Relaxed point defects in TaNBrCl (C2/m)

Each is one defect in a periodic cell, named by the atoms that it adds and removes. Nearby atoms may have rearranged, and its site needn't be the most stable one. Unless it was free, the lattice is the bulk crystal's, which may come from another functional.

One interstitial N atom (Br12Cl12N13Ta12, charge -3), loosely relaxed in r2SCAN+rVV10:
49
Lattice="2.6197 5.98 7.512 -2.6197 5.98 -7.512 -11.8719 0 -0.0734" pbc="T T T"
N -6.471 5.924 -7.15
Ta -12.536 5.967 -7.013
Br -3.124 6 -5.841
Cl -11.903 5.919 -4.793
Cl -5.77 4.233 -4.701
Cl -6.009 7.963 -4.656
Cl -2.193 7.962 -3.125
Cl -8.553 5.983 -2.829
Cl -2.676 4.036 -2.711
Br -11.377 4 -1.675
Br -11.162 7.968 -1.745
Br -5.47 1.992 -1.629
Br -5.51 5.893 -1.62
Br -5.512 10.062 -1.625
Ta -1.904 7.969 -0.821
Ta -7.995 1.988 -0.644
Ta -7.946 5.97 -0.606
N -3.757 7.982 -0.65
Ta -7.943 9.964 -0.605
Ta -2.168 4.111 -0.436
N -8.128 3.976 -0.324
N -2.22 1.99 -0.223
N -2.13 6.073 -0.166
N -8.019 7.969 -0.218
N -2.116 9.876 -0.175
N -9.79 1.99 0.198
N -9.753 5.991 0.211
N -9.753 9.948 0.207
N -3.858 4.021 0.372
Ta -9.915 3.988 0.505
Ta -3.939 1.993 0.609
Ta -9.835 7.968 0.598
Ta -4.045 6.423 0.675
Ta -4.023 9.557 0.658
Br -6.567 1.987 1.612
Br -6.526 5.73 1.625
N -4.524 7.987 1.648
Br -0.421 7.974 1.629
Br -6.53 10.209 1.621
Br -0.507 3.962 1.677
Cl -9.28 4.038 2.724
Cl -3.159 5.739 2.813
Cl -9.207 7.969 2.812
Cl -5.927 7.98 4.643
Cl -5.93 3.96 4.683
Cl -0.051 5.931 4.789
Br -8.749 5.961 5.825
Ta 0.461 5.861 7.064
N -5.509 5.985 7.179

One interstitial N atom (Br12Cl12N13Ta12, charge +2, atomic moments summing to 0.7 μB), loosely relaxed in r2SCAN+rVV10:
49
Lattice="2.6197 5.98 7.512 -2.6197 5.98 -7.512 -11.8719 0 -0.0734" pbc="T T T"
N -6.267 6.042 -7.277
Ta -12.435 6.003 -7.032
Br -3.131 5.99 -5.993
Cl -11.899 6.126 -4.82
Cl -5.918 7.989 -4.827
Cl -5.912 4.473 -4.614
Cl -2.57 4.189 -2.861
Cl -2.497 7.972 -2.877
Cl -8.437 6.137 -2.806
Br -11.331 4.183 -1.776
Br -11.165 7.996 -1.802
Br -5.38 2.019 -1.737
Br -5.342 6.059 -1.55
Br -5.334 9.935 -1.557
Ta -7.966 2.012 -0.779
Ta -1.587 7.982 -0.783
Ta -1.918 3.985 -0.69
N -2.111 2.024 -0.56
Ta -7.875 6.01 -0.597
Ta -7.868 9.971 -0.594
N -8.059 3.995 -0.376
N -2.338 6.24 -0.273
N -2.339 9.71 -0.28
N -7.916 7.99 -0.135
N -9.75 2.012 0.05
N -3.657 3.964 0.244
N -9.664 6.021 0.243
N -9.658 9.962 0.245
Ta -3.968 2.012 0.512
Ta -9.822 4 0.48
Ta -3.957 5.792 0.722
Ta -9.692 7.992 0.705
Ta -3.941 10.19 0.706
N -4.758 7.991 0.82
N -3.733 7.988 1.411
Br -6.386 2.005 1.491
Br -0.518 4.003 1.536
Br -0.366 7.986 1.599
Br -6.469 5.696 1.701
Br -6.457 10.283 1.694
Cl -9.283 3.875 2.693
Cl -3.308 5.53 2.912
Cl -9.106 7.996 2.888
Cl -5.878 7.995 4.525
Cl 0.056 5.824 4.647
Cl -5.813 3.859 4.71
Br -8.717 5.83 5.756
Ta 0.708 6.072 6.813
N -5.434 6.008 7.134

One interstitial N atom (Br12Cl12N13Ta12, charge -2, atomic moments summing to 0.8 μB), loosely relaxed in r2SCAN+rVV10:
49
Lattice="2.6197 5.98 7.512 -2.6197 5.98 -7.512 -11.8719 0 -0.0734" pbc="T T T"
N -6.448 5.952 -7.172
Ta -12.523 5.974 -6.998
Br -3.141 5.989 -5.853
Cl -11.911 5.968 -4.78
Cl -5.895 4.271 -4.664
Cl -6.005 7.971 -4.654
Cl -2.286 7.97 -3.084
Cl -2.666 4 -2.752
Cl -8.531 6.016 -2.808
Br -11.378 4.022 -1.688
Br -11.204 7.97 -1.721
Br -5.457 1.991 -1.632
Br -5.489 5.846 -1.617
Br -5.49 10.096 -1.621
Ta -1.968 7.972 -0.789
Ta -7.999 1.991 -0.649
Ta -7.942 5.977 -0.585
Ta -7.941 9.964 -0.587
Ta -2.125 4.035 -0.494
N -3.827 7.972 -0.539
N -8.118 3.974 -0.308
N -2.187 1.993 -0.238
N -2.139 6.03 -0.2
N -8.025 7.971 -0.201
N -2.139 9.915 -0.201
N -9.796 1.991 0.178
N -9.75 5.987 0.222
N -9.751 9.956 0.219
N -3.826 4.011 0.341
Ta -9.904 3.988 0.515
Ta -3.937 1.992 0.625
Ta -3.949 6.225 0.644
Ta -9.846 7.971 0.59
Ta -3.948 9.72 0.642
N -4.325 7.972 1.521
Br -6.531 1.995 1.612
Br -6.519 5.77 1.649
Br -0.486 7.974 1.625
Br -6.522 10.159 1.65
Br -0.521 3.971 1.667
Cl -9.293 3.993 2.734
Cl -3.277 5.697 2.85
Cl -9.271 7.973 2.818
Cl -5.923 7.975 4.632
Cl -5.911 3.941 4.702
Cl -0.047 5.966 4.757
Br -8.76 5.95 5.825
Ta 0.492 5.93 7.016
N -5.498 5.988 7.201

One interstitial Br atom (Br13Cl12N12Ta12, charge +1), relaxed in r2SCAN+rVV10:
49
Lattice="2.6197 5.98 7.512 -2.6197 5.98 -7.512 -11.8719 0 -0.0734" pbc="T T T"
N -6.471 5.98 -7.25
Ta -12.332 5.979 -6.985
Br -3.07 5.981 -6.001
Cl -11.835 5.98 -4.758
Br -4.252 5.98 -3.824
Cl -8.547 5.979 -2.965
Cl -2.382 3.611 -2.866
Cl -2.382 8.349 -2.865
Br -5.408 2.014 -1.725
Br -11.291 3.95 -1.734
Br -11.292 8.009 -1.733
Br -5.408 9.945 -1.725
Br -5.436 5.981 -1.646
Ta -7.926 2.011 -0.728
Ta -1.936 3.94 -0.66
Ta -8.052 5.979 -0.737
Ta -1.935 8.021 -0.659
Ta -7.926 9.946 -0.727
N -8.077 3.994 -0.382
N -2.044 5.98 -0.388
N -8.077 7.964 -0.381
N -2.14 1.967 -0.235
N -2.14 9.992 -0.234
N -3.752 4.011 0.114
N -9.768 5.979 0.147
N -3.752 7.948 0.115
N -9.687 1.985 0.173
N -9.687 9.973 0.174
Ta -3.957 2.039 0.538
Ta -9.838 3.967 0.518
Ta -3.772 5.979 0.541
Ta -9.837 7.991 0.519
Ta -3.957 9.919 0.539
Br -6.382 5.978 1.413
Br -6.475 2.03 1.527
Br -6.474 9.928 1.529
Br -0.481 3.966 1.599
Br -0.481 7.993 1.6
Cl -3.515 2.364 2.746
Cl -9.206 4.041 2.712
Cl -3.228 5.98 2.74
Cl -9.206 7.918 2.713
Cl -3.514 9.595 2.746
Cl -5.939 4.038 4.592
Cl -0.052 5.979 4.648
Cl -5.939 7.918 4.591
Br -8.769 5.978 5.896
Ta 0.496 5.98 6.847
N -5.376 5.979 7.155

One interstitial Br atom (Br13Cl12N12Ta12, charge -1), loosely relaxed in r2SCAN+rVV10:
49
Lattice="2.6197 5.98 7.512 -2.6197 5.98 -7.512 -11.8719 0 -0.0734" pbc="T T T"
Ta -12.421 5.916 -6.937
Br -3.081 5.911 -5.887
Cl -6.668 5.941 -5.122
Cl -11.854 5.904 -4.717
Cl -2.578 3.805 -2.875
Cl -2.6 8.019 -2.879
Cl -8.719 5.894 -2.841
Br -5.453 5.921 -1.775
Br -11.325 7.968 -1.754
Br -11.322 3.857 -1.738
Br -5.392 1.904 -1.564
Br -5.393 9.91 -1.611
Ta -7.975 5.917 -0.69
Ta -7.897 1.929 -0.602
Ta -2.035 3.894 -0.641
Ta -2.041 7.944 -0.649
Ta -7.894 9.91 -0.63
N -2.169 5.918 -0.424
N -8.06 7.909 -0.355
N -8.061 3.929 -0.331
N -2.065 1.911 -0.207
N -2.065 9.926 -0.224
N -9.705 1.923 0.208
N -3.783 3.89 0.171
N -9.743 5.919 0.16
N -3.781 7.95 0.182
N -9.704 9.915 0.18
Ta -3.932 5.913 0.442
Ta -9.849 3.921 0.504
Ta -9.847 7.923 0.486
Ta -3.818 1.837 0.693
Ta -3.824 10.004 0.676
Br -6.444 5.927 1.526
Br -0.454 7.778 1.541
Br -6.44 2.104 1.63
Br -0.469 4.039 1.564
Br -6.434 9.748 1.606
Cl -9.257 3.948 2.722
Cl -3.359 5.894 2.654
Cl -9.25 7.909 2.705
Cl -3.164 2.669 2.788
Br -3.106 9.167 2.929
Cl 0.193 5.932 4.54
Cl -5.858 4.009 4.666
Cl -5.862 7.836 4.692
Br -8.617 5.929 5.79
Ta 0.682 5.92 6.786
N -5.372 5.917 7.303
N -1.123 5.92 7.368

One interstitial Br atom (Br13Cl12N12Ta12, charge +2, atomic moments summing to 0.8 μB), relaxed in r2SCAN+rVV10:
49
Lattice="2.6197 5.98 7.512 -2.6197 5.98 -7.512 -11.8719 0 -0.0734" pbc="T T T"
N -6.469 5.98 -7.281
Ta -12.308 5.979 -6.974
Br -3.103 5.98 -6.008
Cl -11.842 5.98 -4.745
Br -4.254 5.98 -3.823
Cl -8.546 5.979 -2.972
Cl -2.424 3.661 -2.878
Cl -2.423 8.298 -2.878
Br -5.403 2.023 -1.725
Br -11.311 3.944 -1.744
Br -11.311 8.016 -1.743
Br -5.403 9.937 -1.725
Br -5.407 5.98 -1.638
Ta -7.919 2.017 -0.725
Ta -1.935 3.949 -0.654
Ta -8.077 5.979 -0.744
Ta -1.935 8.011 -0.654
Ta -7.919 9.941 -0.724
N -8.084 3.996 -0.383
N -2.044 5.98 -0.36
N -8.084 7.962 -0.382
N -2.142 1.968 -0.258
N -2.142 9.991 -0.257
N -3.75 4.01 0.131
N -9.786 5.979 0.136
N -3.75 7.949 0.131
N -9.681 1.982 0.178
N -9.681 9.976 0.179
Ta -3.957 2.03 0.527
Ta -9.846 3.961 0.52
Ta -9.846 7.997 0.521
Ta -3.957 9.928 0.528
Ta -3.767 5.979 0.584
Br -6.378 5.977 1.394
Br -6.452 2.037 1.54
Br -6.451 9.921 1.54
Br -0.489 3.956 1.598
Br -0.489 8.004 1.598
Cl -9.218 4.043 2.711
Cl -9.218 7.916 2.712
Cl -3.471 2.315 2.753
Cl -3.223 5.98 2.773
Cl -3.47 9.644 2.753
Cl -5.928 4.041 4.597
Cl -0.054 5.979 4.612
Cl -5.928 7.916 4.597
Br -8.769 5.979 5.912
Ta 0.493 5.98 6.799
N -5.359 5.979 7.171

One interstitial Ta atom (Br12Cl12N12Ta13, charge +5), loosely relaxed in r2SCAN+rVV10:
49
Lattice="2.6197 5.98 7.512 -2.6197 5.98 -7.512 -11.8719 0 -0.0734" pbc="T T T"
N -6.474 6.003 -7.207
Ta -12.628 5.932 -6.976
Br -3.134 6.013 -5.89
Cl -11.938 5.911 -4.829
Cl -5.605 3.988 -4.64
Cl -5.808 8.053 -4.637
Cl -2.607 3.985 -2.851
Cl -8.459 6.208 -2.941
Ta -7.454 3.988 -2.791
Cl -2.715 8.03 -2.807
Br -5.502 2.196 -1.857
Br -5.502 5.78 -1.856
Br -11.366 3.99 -1.818
Br -11.435 7.831 -1.716
Br -5.604 9.968 -1.458
N -8.176 3.987 -1.038
Ta -8.215 9.967 -1.041
Ta -2.037 3.987 -0.664
Ta -2.083 7.964 -0.643
Ta -7.822 1.723 -0.519
Ta -7.822 6.252 -0.517
N -8.077 8.109 -0.371
N -2.155 1.998 -0.263
N -2.156 5.976 -0.265
N -2.215 9.967 -0.217
N -9.853 9.967 0.081
N -9.57 1.973 0.201
N -9.57 6.001 0.203
Ta -9.888 3.987 0.314
N -3.803 3.987 0.274
N -3.854 7.951 0.304
Ta -10.008 8.022 0.537
Ta -3.932 9.967 0.638
Ta -3.824 2.02 0.72
Ta -3.824 5.954 0.719
Br -0.373 3.985 1.472
Br -6.467 2.05 1.579
Br -6.467 5.929 1.582
Br -0.515 7.936 1.622
Br -6.161 9.967 2.345
Cl -9.226 3.988 2.491
Cl -9.319 8.047 2.684
Cl -3.189 5.903 2.874
Cl -6.253 3.985 4.349
Cl -5.842 7.75 4.57
Cl -0.099 5.925 4.706
Br -8.816 6.117 5.794
Ta 0.537 5.991 6.869
N -5.459 5.846 7.137

One interstitial Ta atom (Br12Cl12N12Ta13, charge +4, atomic moments summing to 0.8 μB), loosely relaxed in r2SCAN+rVV10:
49
Lattice="2.6197 5.98 7.512 -2.6197 5.98 -7.512 -11.8719 0 -0.0734" pbc="T T T"
N -6.468 6.003 -7.21
Ta -12.582 5.94 -6.973
Br -3.121 6.018 -5.882
Cl -11.908 5.923 -4.817
Cl -5.6 4.053 -4.609
Cl -5.814 8.056 -4.636
Cl -8.453 6.114 -2.924
Ta -7.408 3.831 -2.785
Cl -2.579 3.962 -2.848
Cl -2.709 8.063 -2.797
Br -5.508 2.134 -1.933
Br -11.339 4.017 -1.827
Br -5.455 5.849 -1.787
Br -11.448 7.859 -1.713
Br -5.578 9.985 -1.453
Ta -8.2 9.994 -1
N -8.11 3.993 -0.886
Ta -7.885 1.813 -0.59
Ta -2.022 3.979 -0.65
Ta -7.873 6.249 -0.553
Ta -2.081 7.97 -0.627
N -2.179 5.976 -0.286
N -8.062 8.129 -0.317
N -2.144 1.992 -0.249
N -2.197 9.969 -0.185
N -9.885 9.974 0.038
N -9.64 1.966 0.157
N -3.812 3.966 0.241
N -9.62 6.041 0.186
Ta -9.818 4.002 0.299
N -3.858 7.966 0.299
Ta -9.996 8.048 0.546
Ta -3.883 5.951 0.64
Ta -3.828 2.012 0.723
Ta -3.93 9.975 0.654
Br -6.46 2.019 1.523
Br -0.374 4.007 1.469
Br -6.496 5.92 1.564
Br -0.524 7.909 1.63
Br -6.12 9.913 2.307
Cl -9.205 3.983 2.495
Cl -9.325 8.082 2.703
Cl -3.28 5.891 2.821
Cl -6.186 3.987 4.364
Cl -5.974 7.718 4.553
Cl -0.093 5.91 4.721
Br -8.827 6.098 5.789
Ta 0.556 5.988 6.889
N -5.461 5.862 7.181

Cl in place of one N atom (Br12Cl13N11Ta12, charge +2), relaxed in r2SCAN+rVV10:
48
Lattice="2.6197 5.98 7.512 -2.6197 5.98 -7.512 -11.8719 0 -0.0734" pbc="T T T"
Ta -12.406 5.982 -6.925
Br -3.123 5.981 -6.007
Cl -5.952 4.21 -4.805
Cl -5.952 7.757 -4.799
Cl -11.851 5.981 -4.727
Cl -2.534 4.022 -2.768
Cl -8.503 5.98 -2.803
Cl -2.535 7.935 -2.768
Br -5.506 2.526 -1.702
Br -11.34 3.973 -1.661
Br -11.34 7.989 -1.662
Br -5.505 9.441 -1.702
Br -5.372 5.981 -1.541
Ta -7.957 2.004 -0.668
Ta -7.958 9.959 -0.669
Ta -1.9 4.004 -0.58
Ta -7.948 5.981 -0.594
Ta -1.9 7.952 -0.581
N -2.311 1.88 -0.354
N -2.311 10.081 -0.358
N -2.112 5.979 -0.298
N -8.067 3.996 -0.237
N -8.067 7.967 -0.239
N -9.727 1.984 0.201
N -9.727 9.979 0.199
N -9.741 5.981 0.264
N -3.683 4.026 0.378
N -3.68 7.933 0.38
Ta -4.01 2.194 0.587
Ta -9.819 3.982 0.609
Ta -9.819 7.98 0.608
Ta -4.009 9.766 0.581
Ta -3.896 5.98 0.696
Br -6.457 1.969 1.609
Br -6.457 9.992 1.604
Br -0.531 3.868 1.657
Br -6.391 5.982 1.669
Br -0.531 8.093 1.656
Cl -9.243 3.934 2.812
Cl -9.242 8.031 2.81
Cl -3.263 5.978 2.883
Cl 0.221 5.985 4.508
Cl -5.955 3.981 4.645
Cl -5.955 7.983 4.646
Br -8.684 5.98 5.732
Ta 0.828 5.98 6.692
Cl -1.861 5.982 7.078
N -5.412 5.982 7.184

Cl in place of one Ta atom (Br12Cl13N12Ta11, charge +2), loosely relaxed in r2SCAN+rVV10:
48
Lattice="2.6197 5.98 7.512 -2.6197 5.98 -7.512 -11.8719 0 -0.0734" pbc="T T T"
N -6.433 6 -7.269
Ta -12.557 5.896 -6.917
Br -3.195 5.992 -5.88
Cl -6.019 8.081 -4.755
Cl -11.923 5.84 -4.736
Cl -2.699 4.035 -2.896
Cl -2.405 7.991 -2.948
Cl -6.669 5.396 -2.664
Br -5.475 10.177 -1.78
Br -5.497 2.028 -1.651
Br -11.269 7.8 -1.735
Br -11.36 4.022 -1.613
Br -5.313 6.738 -1.574
Ta -2.133 4.042 -0.708
Ta -1.978 7.972 -0.704
Ta -7.954 9.888 -0.744
Ta -7.94 1.844 -0.608
N -8.17 8.039 -0.364
N -2.172 9.973 -0.386
N -2.196 2.045 -0.298
N -8.355 3.979 -0.27
Cl -8.295 5.509 -0.253
N -2.127 5.986 -0.271
N -3.867 7.942 -0.027
N -3.888 4.053 0.168
N -9.799 9.996 0.151
N -9.726 1.977 0.34
N -9.711 5.88 0.308
Ta -3.971 9.974 0.424
Ta -3.955 2.011 0.549
Ta -9.834 8.071 0.497
Ta -3.909 5.998 0.648
Ta -10.242 3.737 0.755
Br -0.532 7.99 1.531
Br -6.445 9.985 1.501
Br -6.525 2.07 1.595
Br -6.313 6.004 1.736
Br -0.683 3.967 1.761
Cl -3.316 9.61 2.567
Cl -9.251 7.97 2.713
Cl -9.272 4.108 2.77
Cl -3.206 6.097 2.8
Cl -5.98 4.034 4.591
Cl 0.01 6.076 4.666
Cl -5.972 8.039 4.725
Br -8.763 6.063 5.839
Ta 0.593 6.01 6.872
N -5.528 5.979 7.197

Cl in place of one Ta atom (Br12Cl13N12Ta11, charge +4), loosely relaxed in r2SCAN+rVV10:
48
Lattice="2.6197 5.98 7.512 -2.6197 5.98 -7.512 -11.8719 0 -0.0734" pbc="T T T"
N -6.424 5.997 -7.273
Ta -12.553 6.038 -6.88
Br -3.157 5.967 -5.876
Cl -11.869 5.956 -4.725
Cl -5.95 7.96 -4.712
Cl -2.363 8.035 -3.027
Cl -2.675 4.076 -2.827
Cl -8.086 4.695 -2.361
Br -11.385 3.986 -1.779
Br -5.507 10.201 -1.769
Br -5.39 2.137 -1.689
Br -11.278 7.832 -1.655
Br -5.106 6.886 -1.407
N -8.426 3.882 -0.937
Ta -7.82 1.892 -0.779
Ta -1.999 7.955 -0.821
Ta -2.002 4.039 -0.666
Ta -7.957 10.066 -0.67
N -8.245 7.956 -0.362
N -2.249 9.901 -0.366
N -2.16 2.013 -0.326
N -2.112 6.032 -0.273
Cl -8.183 6.452 -0.247
N -4.026 7.874 -0.164
N -3.754 4.039 0.309
N -9.575 6.051 0.316
N -9.564 1.968 0.359
Ta -9.911 3.859 0.401
N -9.68 9.958 0.369
Ta -4.023 10.055 0.421
Ta -3.903 2.022 0.603
Ta -10.191 8.185 0.737
Ta -3.829 5.913 0.799
Br -6.464 2.024 1.496
Br -0.403 4.026 1.542
Br -6.516 9.829 1.506
Br -0.653 8.136 1.68
Br -6.202 5.911 1.759
Cl -9.1 4.105 2.537
Cl -3.445 9.75 2.61
Cl -9.248 7.843 2.759
Cl -3.005 6.055 2.885
Cl -5.817 7.578 4.565
Cl -6.019 3.862 4.686
Cl 0.072 6.012 4.674
Br -8.737 5.935 5.874
Ta 0.632 6.015 6.871
N -5.564 5.954 7.081

Cl in place of one Ta atom (Br12Cl13N12Ta11, charge -2), loosely relaxed in r2SCAN+rVV10:
48
Lattice="2.6197 5.98 7.512 -2.6197 5.98 -7.512 -11.8719 0 -0.0734" pbc="T T T"
N -6.365 5.972 -7.161
Ta -12.422 5.954 -6.866
Br -3.143 5.956 -5.774
Cl -5.846 8.069 -4.663
Cl -5.92 3.894 -4.649
Cl -11.945 5.943 -4.615
Cl -8.887 6.758 -3.423
Cl -2.61 3.843 -2.84
Cl -2.611 8.081 -2.826
Br -11.386 3.743 -1.771
Br -11.394 8.176 -1.767
Br -5.319 5.96 -1.726
Br -5.395 1.901 -1.555
Br -5.36 10.045 -1.585
Cl -8.663 5.665 -1.546
Ta -7.942 1.967 -0.564
Ta -1.999 4.014 -0.627
Ta -2.012 7.919 -0.607
Ta -7.896 9.948 -0.567
N -2.126 5.965 -0.366
N -8.056 8.064 -0.373
N -9.736 5.914 -0.29
N -2.061 1.978 -0.19
N -2.086 9.953 -0.174
N -7.996 3.825 -0.098
N -3.775 3.963 0.21
N -3.789 7.966 0.222
N -9.787 1.954 0.257
N -9.736 9.963 0.273
Ta -9.748 7.97 0.376
Ta -9.776 3.927 0.495
Ta -4.075 5.963 0.487
Ta -3.815 2.001 0.637
Ta -3.861 9.933 0.634
Br -0.494 4.087 1.583
Br -6.297 5.991 1.615
Br -0.47 7.852 1.566
Br -6.378 2.132 1.722
Br -6.408 9.895 1.689
Cl -9.223 7.695 2.615
Cl -9.303 4.131 2.749
Cl -3.202 5.959 2.678
Cl -5.823 4.244 4.722
Cl -5.877 7.944 4.724
Cl 0.05 5.964 4.776
Br -8.719 5.945 5.891
Ta 0.649 5.958 7
N -5.405 5.985 7.444

Cl in place of one Ta atom (Br12Cl13N12Ta11, charge -4), loosely relaxed in r2SCAN+rVV10:
48
Lattice="2.6197 5.98 7.512 -2.6197 5.98 -7.512 -11.8719 0 -0.0734" pbc="T T T"
N -6.408 5.949 -7.268
Ta -12.374 6.021 -6.886
Br -3.172 5.93 -5.807
Cl -5.93 3.861 -4.79
Cl -5.966 7.925 -4.692
Cl -11.865 5.991 -4.634
Cl -8.566 5.419 -3.648
Cl -2.549 7.945 -2.807
Cl -2.503 3.889 -2.749
Cl -8.276 6.761 -2.073
Br -11.325 3.999 -1.657
Br -5.19 5.859 -1.707
Br -11.372 8.02 -1.676
Br -5.401 9.979 -1.711
Br -5.378 1.959 -1.63
Ta -8.005 2.119 -0.562
Ta -1.957 7.894 -0.572
Ta -8.079 9.942 -0.623
Ta -1.93 3.996 -0.507
N -8.135 8.039 -0.287
N -2.104 9.943 -0.271
N -2.086 1.957 -0.192
N -8.07 3.985 -0.243
N -2.054 5.952 -0.217
N -3.783 7.939 0.167
N -9.809 10.017 0.243
N -9.777 2.015 0.266
N -3.748 3.953 0.262
N -10.085 6.014 0.425
Ta -4.037 5.953 0.516
Ta -3.904 9.916 0.501
Ta -3.888 1.978 0.578
Ta -9.744 4.154 0.583
Ta -9.811 7.853 0.604
Br -6.416 9.757 1.497
Br -6.4 2.058 1.622
Br -6.274 5.992 1.617
Br -0.54 3.883 1.727
Br -0.564 8.059 1.689
Cl -3.205 5.989 2.732
Cl -9.201 8.025 2.848
Cl -9.192 4.005 2.852
Cl -5.979 4.144 4.647
Cl 0.054 5.994 4.718
Cl -5.909 7.914 4.696
Br -8.75 6.031 5.872
Ta 0.637 5.955 6.954
N -5.422 5.998 7.331

Cl in place of one Ta atom (Br12Cl13N12Ta11, charge +3, atomic moments summing to 0.8 μB), loosely relaxed in r2SCAN+rVV10:
48
Lattice="2.6197 5.98 7.512 -2.6197 5.98 -7.512 -11.8719 0 -0.0734" pbc="T T T"
N -6.427 5.993 -7.246
Ta -12.531 6.042 -6.894
Br -3.165 5.953 -5.877
Cl -11.89 5.989 -4.72
Cl -5.937 7.963 -4.7
Cl -2.435 8.04 -3.022
Cl -2.71 4.076 -2.828
Cl -8.041 4.621 -2.454
Br -11.396 3.952 -1.826
Br -5.383 2.123 -1.664
Br -11.341 7.919 -1.696
Br -5.513 10.19 -1.744
Br -5.119 6.878 -1.37
N -8.396 3.914 -0.971
Ta -1.996 7.946 -0.82
Ta -7.838 1.871 -0.739
Ta -2.011 4.058 -0.67
Ta -8.004 10.003 -0.634
N -2.265 9.902 -0.37
N -2.163 2.01 -0.326
N -2.11 6.029 -0.299
Cl -8.172 6.428 -0.313
N -8.263 7.99 -0.292
N -4.032 7.857 -0.123
N -9.648 6.069 0.235
N -9.577 1.983 0.322
Ta -9.885 3.914 0.335
N -3.743 4.042 0.329
N -9.725 9.972 0.342
Ta -4.032 10.046 0.431
Ta -3.889 2.026 0.607
Ta -10.149 8.144 0.702
Ta -3.828 5.913 0.854
Br -6.457 2.067 1.516
Br -0.383 4.036 1.502
Br -6.497 9.885 1.542
Br -0.652 8.109 1.624
Br -6.108 5.871 1.822
Cl -9.088 4.122 2.489
Cl -3.408 9.703 2.608
Cl -9.34 7.885 2.8
Cl -2.898 6.04 2.899
Cl -5.807 7.519 4.602
Cl -6.012 3.915 4.695
Cl 0.072 5.995 4.686
Br -8.739 5.963 5.869
Ta 0.625 6 6.89
N -5.519 5.944 7.151

Cl in place of one Ta atom (Br12Cl13N12Ta11, charge +1, atomic moments summing to 0.7 μB), loosely relaxed in r2SCAN+rVV10:
48
Lattice="2.6197 5.98 7.512 -2.6197 5.98 -7.512 -11.8719 0 -0.0734" pbc="T T T"
N -6.45 6.006 -7.234
Ta -12.541 5.901 -6.934
Br -3.212 6.008 -5.863
Cl -11.94 5.862 -4.735
Cl -6.018 8.091 -4.727
Cl -2.759 4.056 -2.87
Cl -2.432 8.022 -2.929
Cl -6.456 5.328 -2.689
Br -5.474 10.176 -1.754
Br -11.434 3.956 -1.67
Br -11.291 7.853 -1.749
Br -5.492 2.023 -1.637
Br -5.247 6.749 -1.52
Ta -2.138 4.07 -0.686
Ta -1.983 7.964 -0.684
Ta -7.982 9.894 -0.715
Ta -7.989 1.898 -0.621
Cl -8.332 5.549 -0.517
N -8.411 3.962 -0.372
N -8.155 8.021 -0.366
N -2.186 9.981 -0.355
N -2.218 2.051 -0.285
N -2.127 6.002 -0.274
N -3.868 7.944 0.019
N -3.886 4.066 0.228
N -9.752 5.889 0.22
N -9.804 9.982 0.163
N -9.757 1.972 0.302
Ta -3.976 9.976 0.444
Ta -9.815 8.028 0.496
Ta -3.969 2.032 0.571
Ta -10.18 3.79 0.686
Ta -3.919 6.002 0.741
Br -0.516 8.021 1.538
Br -6.467 9.979 1.531
Br -6.538 2.076 1.6
Br -0.656 3.99 1.698
Br -6.218 5.997 1.762
Cl -3.355 9.556 2.587
Cl -9.243 7.934 2.717
Cl -9.325 4.071 2.771
Cl -3.047 6.096 2.825
Cl -5.973 4.036 4.605
Cl -0.001 6.075 4.69
Cl -5.954 7.937 4.684
Br -8.779 6.032 5.84
Ta 0.571 6.024 6.906
N -5.526 5.984 7.215

Cl in place of one Ta atom (Br12Cl13N12Ta11, charge +5, atomic moments summing to 0.7 μB), loosely relaxed in r2SCAN+rVV10:
48
Lattice="2.6197 5.98 7.512 -2.6197 5.98 -7.512 -11.8719 0 -0.0734" pbc="T T T"
N -6.417 5.992 -7.267
Ta -12.557 6.094 -6.892
Br -3.138 5.976 -5.88
Cl -11.858 6.076 -4.748
Cl -5.961 7.954 -4.711
Cl -2.34 8.033 -2.999
Cl -2.718 4.097 -2.855
Cl -8.256 4.678 -2.456
Br -5.344 2.122 -1.727
Br -11.426 4.029 -1.747
Br -5.517 10.205 -1.748
Br -11.251 7.801 -1.614
Br -5.083 6.91 -1.41
N -8.507 3.817 -1.093
Ta -7.74 1.82 -0.815
Ta -1.975 7.955 -0.797
Ta -2.038 4.027 -0.707
Ta -7.933 10.056 -0.659
N -2.229 9.903 -0.351
N -2.168 2.013 -0.343
N -2.108 6.02 -0.261
N -8.287 7.954 -0.333
Cl -8.127 6.453 -0.23
N -4.012 7.88 -0.151
N -9.506 2.045 0.27
N -3.771 4.036 0.293
N -9.477 5.955 0.331
N -9.689 9.998 0.401
Ta -4.003 10.046 0.444
Ta -10.016 3.891 0.495
Ta -3.895 2.01 0.603
Ta -3.815 5.908 0.788
Ta -10.171 8.226 0.755
Br -6.475 2.146 1.47
Br -6.509 9.827 1.523
Br -0.457 3.939 1.588
Br -6.236 5.917 1.745
Br -0.64 8.103 1.701
Cl -9.183 4.064 2.607
Cl -3.422 9.754 2.627
Cl -9.216 7.829 2.763
Cl -3.031 6.026 2.891
Cl -5.754 7.521 4.532
Cl -6.012 3.87 4.708
Cl 0.08 5.98 4.673
Br -8.721 6 5.871
Ta 0.639 6.005 6.868
N -5.553 5.953 7.098
